Relaxed structures from a DFT study of Ge on Te's site in free-standing monolayer 2H-MoTe2

They can include metastable forms and reference structures, such as a clean host or a free molecule. Learned potentials proposed many of the starting structures, and made any amorphous part.

A slab (GeMo36Te71), relaxed in rev-vdW-DF2:
108
Lattice="21.2289 0 0 -10.6145 18.3848 0 0 0 20" pbc="T T F"
Te 3.59 2.036 8.148
Te 17.639 2.037 8.148
Te -1.79 5.155 8.148
Te 1.789 5.155 8.148
Te -8.814 17.322 8.148
Te 8.814 17.322 8.148
Te 7.097 2.041 8.202
Te 10.614 2.043 8.234
Te 14.132 2.041 8.202
Te 8.847 5.108 8.216
Te 12.382 5.108 8.216
Te -3.547 8.19 8.201
Te 0 8.169 8.243
Te 3.548 8.19 8.201
Te 7.078 8.172 8.216
Te 10.614 8.171 8.237
Te 14.15 8.172 8.216
Te -5.308 11.235 8.234
Te -1.769 11.239 8.208
Te 1.769 11.239 8.208
Te 5.308 11.235 8.234
Te 8.846 11.233 8.216
Te 12.383 11.233 8.216
Te -7.065 14.282 8.202
Te -3.535 14.297 8.208
Te 0 14.299 8.227
Te 3.535 14.298 8.208
Te 7.065 14.282 8.202
Te -5.309 17.364 8.243
Te -1.766 17.361 8.208
Te 1.766 17.362 8.208
Te 5.309 17.364 8.243
Te 0 2.043 8.321
Te 5.303 5.104 8.25
Te 15.926 5.104 8.251
Te 10.614 14.304 8.251
Mo 3.485 0.031 10.007
Mo 7.102 0.017 10.024
Mo 14.127 0.017 10.024
Mo 17.744 0.031 10.008
Mo 5.317 3.009 10.019
Mo 15.912 3.009 10.019
Mo 8.834 3.071 10.032
Mo 12.395 3.071 10.032
Mo 1.938 3.161 9.974
Mo 19.291 3.162 9.975
Mo 0 6.067 10.007
Mo 7.094 6.139 10.031
Mo 10.615 6.114 10.034
Mo 14.134 6.139 10.031
Mo -3.495 6.165 10.019
Mo 3.496 6.164 10.019
Mo -1.797 9.206 10.024
Mo 1.797 9.206 10.024
Mo 5.307 9.179 10.032
Mo 8.833 9.199 10.034
Mo 12.396 9.199 10.034
Mo 15.922 9.179 10.032
Mo 0 12.243 10.025
Mo 10.614 12.236 10.032
Mo -3.523 12.265 10.028
Mo 3.523 12.265 10.028
Mo 7.088 12.263 10.032
Mo 14.141 12.263 10.032
Mo -8.793 15.34 10.02
Mo -5.309 15.29 10.024
Mo -1.781 15.327 10.026
Mo 1.781 15.327 10.025
Mo 5.309 15.29 10.025
Mo 8.793 15.34 10.02
Mo 10.615 18.19 9.975
Mo 0 18.367 10.028
Ge 0 2.043 11.106
Te 10.614 2.04 11.828
Te 5.293 5.099 11.798
Te 8.844 5.106 11.85
Te 12.385 5.106 11.85
Te 15.936 5.099 11.798
Te 0 8.153 11.794
Te 7.075 8.17 11.85
Te 10.615 8.171 11.831
Te 14.154 8.17 11.85
Te -5.304 11.237 11.828
Te -1.767 11.236 11.844
Te 1.767 11.236 11.844
Te 5.305 11.237 11.828
Te 8.846 11.236 11.85
Te 12.383 11.236 11.85
Te -3.537 14.301 11.844
Te 0 14.299 11.823
Te 3.537 14.301 11.844
Te 10.614 14.316 11.799
Te -5.324 17.373 11.794
Te -1.77 17.361 11.844
Te 1.77 17.361 11.844
Te 5.323 17.373 11.794
Te 3.533 2.039 11.851
Te 7.082 2.039 11.852
Te 14.147 2.039 11.852
Te 17.695 2.04 11.851
Te -1.764 5.105 11.851
Te 1.764 5.105 11.85
Te -3.537 8.178 11.852
Te 3.538 8.178 11.852
Te -7.07 14.296 11.852
Te 7.07 14.296 11.852
Te -8.845 17.369 11.851
Te 8.845 17.369 11.851

A slab (GeMo36Te71, charge -1, net moment 1 μB), relaxed in rev-vdW-DF2:
108
Lattice="21.2289 0 0 -10.6145 18.3848 0 0 0 20" pbc="T T F"
Te 0.001 2.045 8.166
Te 3.56 2.032 8.163
Te 7.083 2.038 8.207
Te 10.615 2.041 8.222
Te 14.147 2.039 8.208
Te 17.67 2.032 8.165
Te -1.769 5.133 8.164
Te 1.773 5.136 8.163
Te 5.304 5.105 8.214
Te 8.845 5.104 8.22
Te 12.386 5.104 8.22
Te 15.929 5.104 8.214
Te -3.537 8.181 8.206
Te 0.002 8.184 8.203
Te 3.54 8.181 8.207
Te 7.076 8.171 8.22
Te 10.616 8.169 8.227
Te 14.156 8.171 8.219
Te -5.306 11.236 8.221
Te -1.769 11.242 8.212
Te 1.769 11.242 8.212
Te 5.306 11.236 8.222
Te 8.844 11.235 8.22
Te 12.384 11.235 8.219
Te -7.071 14.293 8.207
Te -3.535 14.298 8.212
Te -0.001 14.301 8.217
Te 3.533 14.298 8.212
Te 7.068 14.294 8.208
Te 10.613 14.303 8.214
Te -8.826 17.348 8.164
Te 8.824 17.349 8.165
Te -5.299 17.357 8.205
Te -1.766 17.361 8.213
Te 1.766 17.361 8.213
Te 5.299 17.357 8.206
Mo 1.795 3.082 9.947
Mo 19.436 3.078 9.949
Mo 10.615 18.358 9.948
Mo 3.534 0.001 9.993
Mo 7.082 -0.002 10.018
Mo 14.148 -0.001 10.019
Mo 17.693 0.002 9.995
Mo 5.304 3.046 10.007
Mo 15.927 3.046 10.007
Mo 8.841 3.06 10.027
Mo 12.389 3.06 10.027
Mo -3.519 6.136 10.006
Mo 0.003 6.129 9.993
Mo 3.522 6.137 10.007
Mo 7.076 6.127 10.025
Mo 10.615 6.121 10.031
Mo 14.156 6.127 10.024
Mo -5.301 9.191 10.026
Mo -1.77 9.201 10.017
Mo 1.772 9.201 10.017
Mo 5.304 9.19 10.027
Mo 8.843 9.194 10.031
Mo 12.389 9.193 10.03
Mo -7.077 12.26 10.027
Mo -3.534 12.261 10.025
Mo 0 12.258 10.024
Mo 3.533 12.26 10.026
Mo 7.075 12.26 10.027
Mo 10.614 12.257 10.025
Mo -8.832 15.332 10.007
Mo -5.304 15.315 10.018
Mo -1.771 15.321 10.025
Mo 1.769 15.321 10.025
Mo 5.301 15.315 10.018
Mo 8.83 15.331 10.007
Mo 0 18.378 10.026
Ge 0.002 2.044 11.45
Te 3.494 2.041 11.803
Te 7.061 2.038 11.829
Te 10.615 2.039 11.833
Te 14.168 2.039 11.83
Te 17.735 2.041 11.805
Te -1.743 5.073 11.803
Te 1.747 5.075 11.803
Te 5.287 5.096 11.812
Te 8.84 5.102 11.837
Te 12.391 5.103 11.836
Te 15.945 5.096 11.812
Te -3.526 8.162 11.829
Te 0.001 8.16 11.814
Te 3.529 8.163 11.83
Te 7.071 8.167 11.837
Te 10.616 8.169 11.836
Te 14.161 8.167 11.836
Te -5.305 11.237 11.832
Te -1.768 11.234 11.834
Te 1.767 11.234 11.834
Te 5.304 11.236 11.833
Te 8.845 11.241 11.837
Te 12.383 11.241 11.836
Te -7.081 14.312 11.83
Te -3.541 14.303 11.834
Te -0.001 14.3 11.833
Te 3.539 14.302 11.835
Te 7.079 14.312 11.83
Te 10.613 14.322 11.812
Te -8.867 17.402 11.803
Te -5.321 17.37 11.813
Te -1.773 17.363 11.834
Te 1.773 17.363 11.834
Te 5.32 17.37 11.815
Te 8.866 17.403 11.803

A slab (GeMo36Te71, charge -2), relaxed in rev-vdW-DF2:
108
Lattice="21.2289 0 0 -10.6145 18.3848 0 0 0 20" pbc="T T F"
Te 0 2.042 8.114
Te 3.542 2.032 8.222
Te 17.687 2.033 8.222
Te -1.764 5.114 8.224
Te 1.763 5.115 8.221
Te 5.302 5.103 8.248
Te 15.928 5.103 8.25
Te 0 8.184 8.239
Te 10.615 14.305 8.249
Te -8.836 17.363 8.221
Te -5.295 17.356 8.239
Te 5.295 17.356 8.239
Te 8.835 17.364 8.221
Te 7.078 2.035 8.257
Te 10.615 2.038 8.268
Te 14.151 2.035 8.258
Te 8.843 5.102 8.272
Te 12.386 5.102 8.272
Te -3.533 8.176 8.258
Te 3.532 8.176 8.258
Te 7.071 8.171 8.272
Te 10.614 8.171 8.275
Te 14.158 8.171 8.273
Te -5.304 11.237 8.268
Te -1.767 11.241 8.264
Te 1.767 11.241 8.263
Te 5.303 11.237 8.267
Te 8.843 11.24 8.272
Te 12.387 11.239 8.272
Te -7.068 14.301 8.258
Te -3.531 14.298 8.263
Te 0 14.299 8.263
Te 3.531 14.298 8.263
Te 7.068 14.302 8.257
Te -1.764 17.358 8.263
Te 1.765 17.358 8.263
Mo 0 0.07 9.979
Mo -1.708 3.026 9.98
Mo 1.708 3.03 9.979
Mo 5.301 3.059 10.048
Mo 15.928 3.059 10.049
Mo -3.531 6.125 10.049
Mo 0.001 6.144 10.034
Mo 3.53 6.124 10.048
Mo -8.845 15.328 10.048
Mo 8.845 15.328 10.048
Mo -7.064 18.376 10.034
Mo 7.062 18.377 10.034
Mo 8.843 3.054 10.074
Mo 12.386 3.055 10.075
Mo 7.066 6.123 10.07
Mo 10.615 6.125 10.079
Mo 14.162 6.122 10.071
Mo -5.297 9.195 10.075
Mo -1.76 9.197 10.064
Mo 1.759 9.198 10.063
Mo 5.298 9.195 10.074
Mo 8.842 9.194 10.079
Mo 12.386 9.194 10.08
Mo -7.069 12.263 10.075
Mo -3.534 12.259 10.075
Mo 0 12.262 10.074
Mo 3.534 12.259 10.074
Mo 7.069 12.264 10.074
Mo 10.615 12.268 10.071
Mo -5.297 15.326 10.064
Mo -1.764 15.317 10.074
Mo 1.764 15.318 10.074
Mo 5.297 15.326 10.064
Mo -3.538 18.374 10.064
Mo 0 18.379 10.074
Mo 3.537 18.374 10.064
Ge 0.001 2.042 11.744
Te 3.457 2.045 11.826
Te 17.77 2.045 11.827
Te -1.731 5.034 11.826
Te 1.731 5.036 11.827
Te -8.889 17.432 11.827
Te 8.888 17.431 11.826
Te 7.049 2.036 11.87
Te 10.614 2.038 11.883
Te 14.178 2.037 11.87
Te 5.278 5.09 11.864
Te 8.835 5.1 11.879
Te 12.394 5.1 11.88
Te 15.95 5.09 11.865
Te -3.52 8.151 11.871
Te 0 8.151 11.868
Te 3.519 8.15 11.869
Te 7.065 8.165 11.879
Te 10.614 8.171 11.886
Te 14.164 8.165 11.88
Te -5.303 11.238 11.883
Te -1.766 11.23 11.879
Te 1.766 11.23 11.88
Te 5.303 11.237 11.883
Te 8.845 11.248 11.879
Te 12.384 11.247 11.88
Te -7.084 14.326 11.87
Te -3.54 14.304 11.88
Te 0 14.299 11.886
Te 3.54 14.304 11.88
Te 7.084 14.326 11.869
Te 10.614 14.333 11.864
Te -5.325 17.374 11.867
Te -1.774 17.363 11.879
Te 1.774 17.363 11.88
Te 5.324 17.374 11.868
